Relaxed surfaces of Zn2CdMgTe4 (I-4)

Miller indices refer to the conventional cell with roughly a = 6.3 Å, c = 12.6 Å. A slab's termination, or an adsorbate's site, needn't be the most stable one. Unless it was free, the lattice is the bulk crystal's, which may come from another functional.

A (110) slab (3 Cd, 3 Mg, 12 Te and 6 Zn atoms), relaxed in r2SCAN with the first 8 atoms held:
24
Lattice="7.6955 0 0 -2.4746 7.2867 0 0 0 25.7783" pbc="T T F"
Te 2.694 6.476 11.672
Zn 0 0 11.755
Te -0.044 2.653 11.839
Cd 2.61 3.643 11.755
Te -1.237 6.298 13.886
Mg 3.848 0 13.996
Zn -1.237 3.643 13.996
Te 3.945 2.79 14.106
Te 0.002 2.886 7.031
Te 2.441 6.357 7.183
Cd 7.338 0.261 7.822
Zn 2.232 3.868 7.857
Te 3.883 2.636 9.425
Mg -1.187 3.617 9.436
Zn 1.418 7.244 9.437
Te -1.103 6.4 9.669
Te 0.118 2.796 16.112
Zn 2.655 3.607 16.319
Te 2.6 6.285 16.297
Cd -2.409 7.248 16.323
Zn 3.458 0.225 17.92
Mg 6.105 3.896 17.948
Te 3.701 2.721 18.563
Te -1.223 6.483 18.763

A (110) slab (6 Cd, 6 Mg, 24 Te and 12 Zn atoms), relaxed in r2SCAN:
48
Lattice="8.964 0 0 0 12.5111 0 0 0 27.8261" pbc="T T F"
Te 4.585 5.087 6.836
Te 0.116 11.312 6.886
Zn 1.198 9.5 8.062
Mg 4.419 2.911 8.248
Zn 4.873 6.086 9.115
Zn 8.853 12.328 9.203
Te 6.705 1.547 9.313
Te 6.606 8.053 9.261
Te 2.188 1.582 9.393
Te 2.334 7.737 9.41
Cd 8.801 6.591 9.92
Cd 4.452 0.161 10.158
Te 4.441 4.736 11.477
Te 8.84 10.982 11.524
Zn 2.366 3.063 11.567
Zn 6.795 9.237 11.568
Mg 6.663 3.039 11.678
Te 0.095 4.509 11.73
Mg 2.104 9.312 11.71
Te 4.541 10.654 11.964
Te 2.397 1.523 13.78
Zn 0.015 6.113 13.843
Te 6.895 7.763 13.796
Cd 8.954 0.008 13.926
Cd 4.492 6.263 13.9
Te 6.551 1.507 14.03
Te 2.085 7.778 14.046
Zn 4.467 12.369 13.983
Te 8.905 4.399 15.862
Mg 2.378 3.056 16.117
Mg 6.783 9.294 16.148
Te 4.387 10.764 16.096
Zn 6.651 2.982 16.258
Te 4.606 4.726 16.302
Zn 2.116 9.319 16.259
Te 0.041 10.991 16.349
Cd 0.03 6.417 17.668
Cd 4.645 0.335 17.906
Te 2.148 1.482 18.416
Te 2.294 7.838 18.433
Te 6.741 7.803 18.513
Te 6.84 1.797 18.565
Zn 4.594 6.072 18.623
Zn 8.573 12.342 18.712
Mg 0.063 9.166 19.578
Zn 3.284 3.245 19.764
Te 4.366 5.056 20.94
Te 8.861 11.342 20.99

A (102) slab (5 Cd, 5 Mg, 20 Te and 10 Zn atoms), relaxed in r2SCAN with the first 8 atoms held:
40
Lattice="6.3385 0 0 0 17.8111 0 0 0 23.4768" pbc="T T F"
Te 1.566 0.08 11.642
Zn 3.169 2.197 11.726
Te 1.721 4.425 11.7
Zn 3.169 6.65 11.726
Mg 3.169 11.103 11.726
Te 1.448 13.303 11.727
Cd 3.169 15.555 11.726
Te 1.604 8.791 11.834
Te 1.473 4.624 7.031
Te 1.619 8.925 7.045
Te 1.322 17.806 7.107
Te 1.424 13.235 7.198
Cd 2.719 2.279 7.813
Zn 2.718 6.731 7.838
Zn 2.734 11.109 7.848
Mg 2.719 15.564 7.819
Mg 0.046 4.462 9.414
Cd 0.071 8.914 9.404
Zn 0.041 13.356 9.428
Zn 0.063 17.804 9.411
Te 4.665 6.669 9.541
Te 4.759 11.226 9.453
Te 4.908 15.582 9.475
Te 4.822 2.143 9.623
Te 4.663 2.147 13.913
Te 4.778 6.722 13.86
Te 4.914 11.076 13.916
Zn 0.056 8.848 14.039
Zn 0.046 13.298 14.028
Te 4.798 15.449 14.028
Mg 0.043 17.754 14.029
Cd 0.073 4.394 14.052
Zn 2.719 2.122 15.619
Cd 2.728 11.082 15.635
Zn 2.727 15.551 15.576
Mg 2.719 6.576 15.665
Te 1.306 8.814 16.349
Te 1.414 13.439 16.269
Te 1.585 17.735 16.342
Te 1.529 4.246 16.462

A (001) slab (2 Cd, 2 Mg, 8 Te and 4 Zn atoms), relaxed in r2SCAN with the first 6 atoms held:
16
Lattice="6.3385 0 0 0 6.3385 0 0 0 26.8911" pbc="T T F"
Te 4.735 1.721 11.864
Te 1.604 4.617 11.864
Cd 0 0 13.446
Zn 3.169 3.169 13.446
Te 1.721 1.604 15.027
Te 4.617 4.735 15.027
Zn 0 0 8.613
Te 1.659 1.788 8.686
Te 4.679 4.551 8.686
Mg 3.169 0 10.296
Zn 0 3.169 10.304
Zn 3.169 0 16.598
Mg 0 3.169 16.595
Te 4.958 1.254 18.184
Te 1.381 5.085 18.184
Cd 3.169 3.169 18.338

A (103) slab (6 Cd, 6 Mg, 24 Te and 12 Zn atoms), relaxed in r2SCAN with the first 18 atoms held:
48
Lattice="11.8142 0 0 3.4008 12.2124 0 0 0 24.8318" pbc="T T F"
Cd 10.025 0.498 10.674
Cd 11.726 6.604 10.674
Te 0.864 1.424 11.049
Te 2.564 7.53 11.049
Zn 4.118 5.433 11.545
Zn 5.819 11.539 11.545
Te 4.916 0.134 11.955
Te 6.616 6.24 11.955
Zn 8.325 4.261 12.416
Zn 10.025 10.368 12.416
Te 10.748 5.212 12.941
Te 12.448 11.318 12.941
Mg 12.532 3.09 13.287
Mg 14.232 9.196 13.287
Te 3.258 4.169 13.718
Te 4.958 10.276 13.718
Cd 4.924 1.919 14.158
Cd 6.625 8.025 14.158
Te 7.655 6.127 7.335
Te 6.157 0.274 7.436
Cd 7.441 11.125 8.201
Te 13.481 11.183 8.226
Te 11.811 4.999 8.353
Zn 9.252 4.636 8.539
Zn 10.999 10.665 8.641
Te 4.095 4.023 9.318
Zn 3.015 9.41 9.378
Zn 1.626 3.399 9.499
Mg 7.519 7.475 9.607
Te 5.653 9.711 9.572
Mg 5.753 1.871 9.819
Te 8.383 2.762 10.241
Te 10.001 8.879 10.221
Te 9.335 8.929 14.527
Te 7.579 2.877 14.567
Zn 9.278 0.829 15.032
Zn 10.7 6.581 15.2
Zn 1.71 0.097 15.349
Te 13.366 7.449 15.305
Zn 3.765 5.987 15.467
Te 11.645 1.791 15.601
Mg 9.253 11.129 16.173
Mg 7.849 5.019 16.361
Te 3.895 0.747 16.533
Te 5.791 6.855 16.633
Cd 12.539 9.591 16.653
Te 11.629 11.972 17.327
Te 10.112 5.801 17.501
